Relaxed crystal structures

Al4Sb2Te3 (Imm2), relaxed in r2SCAN+D4:
{"group": "Imm2", "cell": {"a": 21.337, "b": 4.264, "c": 6.122}, "sites": [["Al", "4c", 0.1996, 0, 0.0004], ["Al", "4c", 0.4046, 0, 0.01], ["Sb", "4c", 0.3026, 0, 0.7572], ["Te", "2b", 0, 0.5, 0.258], ["Te", "4c", 0.0935, 0, 0.7771]]}

FrLiAl4Sb2Te4 (I-4m2), relaxed in r2SCAN+D4:
{"group": "I-4m2", "cell": {"a": 4.314, "c": 41.39}, "sites": [["Li", "2a", 0, 0, 0], ["Fr", "2d", 0, 0.5, 0.75], ["Al", "4e", 0, 0, 0.4223], ["Al", "4e", 0, 0, 0.1522], ["Sb", "4f", 0, 0.5, 0.8851], ["Te", "4f", 0, 0.5, 0.0403], ["Te", "4f", 0, 0.5, 0.1898]]}

RaZnAlSbTe2 (P2221), relaxed in r2SCAN+D4:
{"group": "P222_1", "cell": {"a": 6.206, "b": 10.122, "c": 6.209}, "sites": [["Ra", "2b", 0.2504, 0.5, 0], ["Zn", "2d", 0.5, 0.8614, 0.25], ["Al", "2c", 0, 0.139, 0.25], ["Sb", "2a", 0.2547, 0, 0], ["Te", "4e", 0.2443, 0.3017, 0.4932]]}

FrLiAl4Sb2Te4 (C2), relaxed in r2SCAN+D4:
{"group": "C2", "cell": {"a": 12.216, "b": 12.217, "c": 21.25, "beta": 98.4}, "sites": [["Sb", "4c", 0.2498, 0.0004, 0.0007], ["Sb", "2a", 0, 0.2496, 0], ["Sb", "2a", 0, 0.7504, 0], ["Al", "4c", 0.1445, 0.8739, 0.0736], ["Al", "4c", 0.8925, 0.1258, 0.0731], ["Al", "4c", 0.3947, 0.1248, 0.0743], ["Al", "4c", 0.1428, 0.3765, 0.0732], ["Sb", "4c", 0.0373, 0, 0.1484], ["Sb", "4c", 0.2874, 0.2515, 0.1497], ["Te", "4c", 0.2868, 0.7495, 0.1447], ["Te", "4c", 0.5378, 0, 0.1458], ["Al", "4c", 0.1808, 0.1238, 0.2232], ["Al", "4c", 0.9334, 0.8762, 0.224], ["Li", "4c", 0.4307, 0.8718, 0.22], ["Li", "4c", 0.1844, 0.6253, 0.221], ["Te", "4c", 0.3292, 0.0066, 0.2951], ["Te", "4c", 0.827, -0.0052, 0.299], ["Te", "4c", 0.0689, 0.7463, 0.2962], ["Te", "4c", 0.0812, 0.2495, 0.298], ["Al", "4c", 0.2148, 0.8778, 0.3592], ["Al", "4c", 0.974, 0.1205, 0.3669], ["Te", "4c", 0.1197, -0.0049, 0.4402], ["Te", "4c", 0.3583, 0.7545, 0.4331], ["Fr", "4c", 0.3518, 0.2526, 0.4203], ["Fr", "4c", 0.6101, -0.0066, 0.4157]]}

FrLiAl4Sb2Te4 (P1), relaxed in r2SCAN+D4:
{"group": "P1", "cell": {"a": 8.668, "b": 8.665, "c": 20.686, "alpha": 96.01, "beta": 96.01, "gamma": 90}, "sites": [["Fr", "1a", 0.25, 0.25, 0], ["Fr", "1a", 0.7492, 0.2503, 0.0011], ["Fr", "1a", 0.2498, 0.7509, -0.0007], ["Fr", "1a", 0.749, 0.7512, 0.0005], ["Te", "1a", 0.0325, 0.0287, 0.1216], ["Te", "1a", 0.5274, 0.0288, 0.1217], ["Te", "1a", 0.0325, 0.533, 0.1214], ["Te", "1a", 0.5273, 0.5331, 0.1216], ["Al", "1a", 0.0465, 0.2995, 0.1957], ["Al", "1a", 0.5503, 0.2996, 0.1958], ["Al", "1a", 0.0481, 0.8, 0.1986], ["Al", "1a", 0.5502, 0.8001, 0.1987], ["Sb", "1a", 0.3174, 0.3186, 0.272], ["Sb", "1a", 0.3186, 0.8198, 0.2772], ["Te", "1a", 0.8166, 0.3176, 0.2681], ["Te", "1a", 0.8175, 0.8185, 0.2719], ["Al", "1a", 0.3372, 0.0946, 0.3511], ["Al", "1a", 0.3372, 0.5821, 0.3511], ["Li", "1a", 0.8361, 0.093, 0.3465], ["Li", "1a", 0.8361, 0.5813, 0.3465], ["Te", "1a", 0.1079, 0.1086, 0.4249], ["Te", "1a", 0.6034, 0.1087, 0.4249], ["Te", "1a", 0.1079, 0.605, 0.4249], ["Te", "1a", 0.6035, 0.605, 0.4249], ["Al", "1a", 0.1307, 0.3752, 0.4984], ["Al", "1a", 0.6174, 0.3752, 0.4984], ["Li", "1a", 0.1319, 0.8765, 0.5036], ["Li", "1a", 0.619, 0.8765, 0.5036], ["Sb", "1a", 0.3938, 0.395, 0.5777], ["Sb", "1a", 0.8925, 0.3937, 0.5722], ["Te", "1a", 0.3951, 0.8961, 0.5824], ["Te", "1a", 0.894, 0.895, 0.578], ["Al", "1a", 0.4131, 0.1633, 0.6548], ["Al", "1a", 0.9123, 0.1631, 0.6513], ["Al", "1a", 0.4132, 0.6652, 0.6549], ["Al", "1a", 0.9123, 0.6637, 0.6514], ["Sb", "1a", 0.1792, 0.1844, 0.7283], ["Sb", "1a", 0.6837, 0.1844, 0.7282], ["Sb", "1a", 0.1793, 0.6811, 0.7284], ["Sb", "1a", 0.6838, 0.6811, 0.7284], ["Al", "1a", 0.1992, 0.4515, 0.8041], ["Al", "1a", 0.7019, 0.4515, 0.8041], ["Al", "1a", 0.1987, 0.9515, 0.8026], ["Al", "1a", 0.7015, 0.9514, 0.8026], ["Te", "1a", 0.4694, 0.4701, 0.8791], ["Te", "1a", 0.9694, 0.4704, 0.8804], ["Te", "1a", 0.469, 0.9703, 0.8777], ["Te", "1a", 0.969, 0.9707, 0.8791]]}
